Relaxed surfaces of GaVMnCo (F-43m)

Miller indices refer to the conventional cell with roughly a = 5.8 Å. A slab's termination, or an adsorbate's site, needn't be the most stable one. Unless it was free, the lattice is the bulk crystal's, which may come from another functional.

A (110) slab (5 Co, 5 Ga, 5 Mn and 5 V atoms, net moment 5.5 μB), relaxed in r2SCAN:
20
Lattice="4.1098 0 0 0 5.8121 0 0 0 22.7796" pbc="T T F"
Mn 2.055 1.437 7.103
Ga 0 5.732 7.155
Co 2.055 4.393 7.303
V 0 2.947 7.363
V 2.055 0.044 9.302
Co 0 1.467 9.294
Ga 2.055 2.925 9.311
Mn 0 4.355 9.321
Mn 2.055 1.452 11.39
V 0 2.837 11.39
Co 2.055 4.363 11.39
Ga 0 5.774 11.39
V 2.055 0.044 13.478
Co 0 1.467 13.486
Ga 2.055 2.925 13.468
Mn 0 4.355 13.458
V 0 2.947 15.416
Co 2.055 4.393 15.477
Ga 0 5.732 15.625
Mn 2.055 1.437 15.677

A (111) slab (4 Co, 4 Ga, 4 Mn and 4 V atoms, net moment 3.2 μB), relaxed in r2SCAN with the first 6 atoms held:
16
Lattice="4.1098 0 0 -2.0549 3.5592 0 0 0 27.1437" pbc="T T F"
Ga 0 2.373 11.475
Co 2.055 1.186 12.313
V 0 0 13.152
Mn 0 2.373 13.991
Ga 2.055 1.186 14.83
Co 0 0 15.669
Mn 2.055 1.186 7.255
Ga 0 0 8.16
Co 0 2.373 8.898
V 2.055 1.186 9.794
Mn 0 0 10.645
V 0 2.373 16.504
Mn 2.055 1.186 17.368
Ga 0 0 18.275
Co 0 2.373 18.902
V 2.055 1.186 19.652

A (100) slab (4 Co, 4 Ga, 4 Mn and 4 V atoms, net moment 3.2 μB), relaxed in r2SCAN with the first 8 atoms held:
16
Lattice="4.1098 0 0 0 4.1098 0 0 0 24.7313" pbc="T T F"
Mn 2.055 0 10.186
Co 0 2.055 10.186
Ga 0 0 11.639
V 2.055 2.055 11.639
Co 2.055 0 13.092
Mn 0 2.055 13.092
V 0 0 14.545
Ga 2.055 2.055 14.545
Mn 0 2.055 6.95
Co 2.055 0 7.333
V 0 0 8.747
Ga 2.055 2.055 8.661
Co 0 2.055 16.032
Mn 2.055 0 16.07
Ga 0 0 17.449
V 2.055 2.055 17.472

A (331) slab (8 Co, 8 Ga, 8 Mn and 8 V atoms, net moment 8.4 μB), relaxed in r2SCAN with the first 12 atoms held:
32
Lattice="4.1098 0 0 2.0549 8.9571 0 0 0 24.8938" pbc="T T F"
Co 2.055 5.186 10.613
V 4.11 3.771 10.947
Mn 2.055 2.357 11.28
Ga 4.11 0.943 11.614
Co 4.11 8.486 11.947
V 2.055 7.071 12.28
Mn 4.11 5.657 12.614
Ga 2.055 4.243 12.947
Co 4.11 2.829 13.28
V 2.055 1.414 13.614
Mn 0 0 13.947
Ga 4.11 7.543 14.28
Mn 2.055 1.337 7.278
Ga 2.055 8.813 7.547
Co 4.11 7.521 7.98
Mn 4.11 4.665 8.404
V 2.055 6.209 8.399
Ga 2.055 3.289 8.968
Co 4.11 1.915 9.202
V 2.055 0.484 9.642
Mn 2.055 7.998 9.959
Ga 4.11 6.588 10.275
Co 2.055 6.15 14.634
V 4.11 4.793 14.97
Mn 2.055 3.325 15.317
Ga 4.11 1.856 15.636
Co 2.055 0.459 15.972
V 2.055 8.149 16.212
Mn 4.11 6.724 16.8
Co 4.11 3.872 17.032
Ga 2.055 5.259 17.057
V 2.055 2.426 17.412
